Relaxed crystal structures

PbFe2O4 (P21), relaxed in r2SCAN+U:
{"group": "P2_1", "cell": {"a": 8.722, "b": 9.181, "c": 5.432, "beta": 94.41}, "sites": [["Pb", "2a", 0.4607, 0.008, 0.2642], ["Pb", "2a", 0.0097, 0.0074, 0.2124], ["Fe", "2a", 0.1914, 0.8539, 0.708], ["Fe", "2a", 0.7974, 0.8572, 0.725], ["Fe", "2a", 0.7127, 0.6946, 0.2214], ["Fe", "2a", 0.6777, 0.1853, 0.8091], ["O", "2a", 0.2631, 0.184, 0.4349], ["O", "2a", 0.7252, 0.3426, 0.5998], ["O", "2a", 0.3406, 0.5065, 0.3427], ["O", "2a", 0.2725, 1.0061, 0.9059], ["O", "2a", 0.158, 0.3231, 0.9341], ["O", "2a", 0.197, 0.6828, 0.8927], ["O", "2a", 0.4853, 0.2569, 0.8798], ["O", "2a", 0.9879, 0.9142, 0.6137]]}

TlFeO2 (P212121), relaxed in r2SCAN+U:
{"group": "P2_12_12_1", "cell": {"a": 5.696, "b": 5.74, "c": 8.071}, "sites": [["Tl", "4a", 0.4726, 0.2213, 0.122], ["Fe", "4a", 0.0456, 0.7749, 0.1228], ["O", "4a", 0.3486, 0.6785, 0.0607], ["O", "4a", 0.0875, 0.059, 0.2329]]}

TlFeO2 (Pnma), relaxed in r2SCAN+U:
{"group": "Pnma", "cell": {"a": 5.618, "b": 6, "c": 7.953}, "sites": [["Tl", "4c", 0.1069, 0.25, 0.3803], ["Fe", "4c", 0.0769, 0.25, 0.8725], ["O", "4a", 0, 0, 0], ["O", "4c", 0.4056, 0.25, 0.8301]]}

BaFe2O4 (P63), relaxed in r2SCAN+U:
{"group": "P6_3", "cell": {"a": 10.855, "c": 8.84}, "sites": [["Ba", "2a", 0, 0, 0.25], ["Ba", "6c", 0.5064, 0.0181, 0.265], ["Fe", "6c", 0.152, 0.3294, 0.0735], ["Fe", "6c", 0.1502, 0.3244, 0.4627], ["Fe", "2b", "1/3", "2/3", 0.9639], ["Fe", "2b", "1/3", "2/3", 0.5376], ["O", "6c", 0.1654, -0.0058, 0.9795], ["O", "6c", 0.6846, 0.0015, 0.0781], ["O", "6c", 0.4962, 0.172, 0.9813], ["O", "6c", 0.1673, 0.5022, 0.0162], ["O", "6c", 0.078, 0.3048, 0.2681], ["O", "2b", "1/3", "2/3", 0.7508]]}

BaFe2O4 (P21/c), relaxed in r2SCAN+U:
{"group": "P2_1/c", "cell": {"a": 8.507, "b": 11.151, "c": 12.566, "beta": 132.19}, "sites": [["Ba", "4e", 0.2183, 0.1453, 0.2142], ["Ba", "4e", 0.2415, 0.6127, 0.245], ["Fe", "4e", 0.1779, 0.1156, 0.9081], ["Fe", "4e", 0.2449, 0.615, 0.932], ["Fe", "4e", 0.3517, 0.1357, 0.5695], ["Fe", "4e", 0.3871, 0.6339, 0.5891], ["O", "4e", 0.0554, 0.5356, 0.7553], ["O", "4e", 0.1155, 0.2371, 0.4439], ["O", "4e", 0.1718, 0.7224, 0.4229], ["O", "4e", 0.2697, 0.521, 0.0666], ["O", "4e", 0.2954, 0.0227, 0.0712], ["O", "4e", 0.3644, 0.1181, 0.8777], ["O", "4e", 0.4872, 0.1331, 0.5021], ["O", "4e", 0.475, 0.7142, 0.7518]]}
